Relaxed crystal structures

HgSe6Br2 (C2/m), relaxed in optB86b-vdW:
{"group": "C2/m", "cell": {"a": 8.706, "b": 13.245, "c": 4.266, "beta": 96.27}, "sites": [["Hg", "2a", 0, 0, 0], ["Se", "4i", 0.2974, 0, 0.1686], ["Se", "8j", 0.1293, 0.3532, 0.1263], ["Br", "4h", 0, 0.1641, 0.5]]}

HgSe (P3121), relaxed in optB86b-vdW:
{"group": "P3_121", "cell": {"a": 4.318, "c": 9.807}, "sites": [["Hg", "3a", 0.6867, 0, "1/3"], ["Se", "3b", 0.5227, 0, "5/6"]]}

HgSe (Pnma), relaxed in optB86b-vdW:
{"group": "Pnma", "cell": {"a": 7.524, "b": 6.524, "c": 4.436}, "sites": [["Hg", "4c", 0.1108, 0.25, 0.2438], ["Se", "4c", 0.3571, 0.25, 0.6329]]}

Hg2Se (C2/c), relaxed in optB86b-vdW:
{"group": "C2/c", "cell": {"a": 7.309, "b": 4.208, "c": 12.014, "beta": 118.4}, "sites": [["Hg", "8f", 0.0333, 0.1953, 0.0957], ["Se", "4e", 0, 0.6067, 0.25]]}

HgSe2 (C2/m), relaxed in optB86b-vdW:
{"group": "C2/m", "cell": {"a": 7, "b": 4.619, "c": 5.885, "beta": 117.52}, "sites": [["Hg", "2a", 0, 0, 0], ["Se", "4i", 0.833, 0, 0.3036]]}

HgSe (Cmcm), relaxed in optB86b-vdW:
{"group": "Cmcm", "cell": {"a": 4.691, "b": 6.989, "c": 7.158}, "sites": [["Hg", "4a", 0, 0, 0], ["Se", "4c", 0, 0.2527, 0.25]]}

HgSe (C2/c), relaxed in optB86b-vdW:
{"group": "C2/c", "cell": {"a": 7.332, "b": 4.378, "c": 7.569, "beta": 117.58}, "sites": [["Hg", "4a", 0, 0, 0], ["Se", "4e", 0, 0.3882, 0.25]]}

Hg4Se3S (Pm), relaxed in optB86b-vdW:
{"group": "Pm", "cell": {"a": 7.452, "b": 6.5, "c": 4.412, "beta": 89.93}, "sites": [["Hg", "1a", 0.117, 0, 0.244], ["Hg", "1a", 0.6053, 0, 0.2564], ["S", "1a", 0.3572, 0, 0.6093], ["Se", "1a", 0.8578, 0, 0.8742], ["Hg", "1b", 0.8911, 0.5, 0.7557], ["Hg", "1b", 0.3914, 0.5, 0.7404], ["Se", "1b", 0.645, 0.5, 0.3619], ["Se", "1b", 0.1469, 0.5, 0.1335]]}

HgPdSe2 (C2/m), relaxed in optB86b-vdW:
{"group": "C2/m", "cell": {"a": 8.209, "b": 3.681, "c": 6.395, "beta": 104.92}, "sites": [["Pd", "2a", 0, 0, 0], ["Hg", "2d", 0, 0.5, 0.5], ["Se", "4i", 0.6663, 0, 0.2139]]}

HgPdSe2 (C2/m), relaxed in vdW-DF-cx:
{"group": "C2/m", "cell": {"a": 8.074, "b": 3.668, "c": 6.33, "beta": 105.18}, "sites": [["Pd", "2a", 0, 0, 0], ["Hg", "2d", 0, 0.5, 0.5], ["Se", "4i", 0.6701, 0, 0.2141]]}

Hg2Pd2Se3S (P1), relaxed in vdW-DF-cx:
{"group": "P1", "cell": {"a": 4.416, "b": 7.237, "c": 6.285, "alpha": 89.95, "beta": 103.8, "gamma": 66.04}, "sites": [["Pd", "1a", 0, 0.006, 0], ["Pd", "1a", -0.0011, 0.4977, -0.0024], ["Hg", "1a", -0.0127, 0.2514, 0.4814], ["Hg", "1a", -0.011, 0.7579, 0.496], ["S", "1a", 0.3077, 0.1755, 0.2053], ["Se", "1a", 0.3379, 0.6676, 0.2144], ["Se", "1a", 0.6548, 0.3359, 0.7724], ["Se", "1a", 0.6601, 0.8375, 0.7882]]}

Hg2Pd2Se3S (P1), relaxed in optB86b-vdW:
{"group": "P1", "cell": {"a": 4.48, "b": 7.267, "c": 6.344, "alpha": 89.97, "beta": 103.7, "gamma": 66.29}, "sites": [["Pd", "1a", 0, 0.006, 0], ["Pd", "1a", 0.9987, 0.4978, 0.9981], ["Hg", "1a", 0.9881, 0.2519, 0.4817], ["Hg", "1a", 0.9902, 0.7572, 0.4968], ["S", "1a", 0.3012, 0.1771, 0.2055], ["Se", "1a", 0.3308, 0.6695, 0.2148], ["Se", "1a", 0.6624, 0.3341, 0.7726], ["Se", "1a", 0.6674, 0.8356, 0.7884]]}
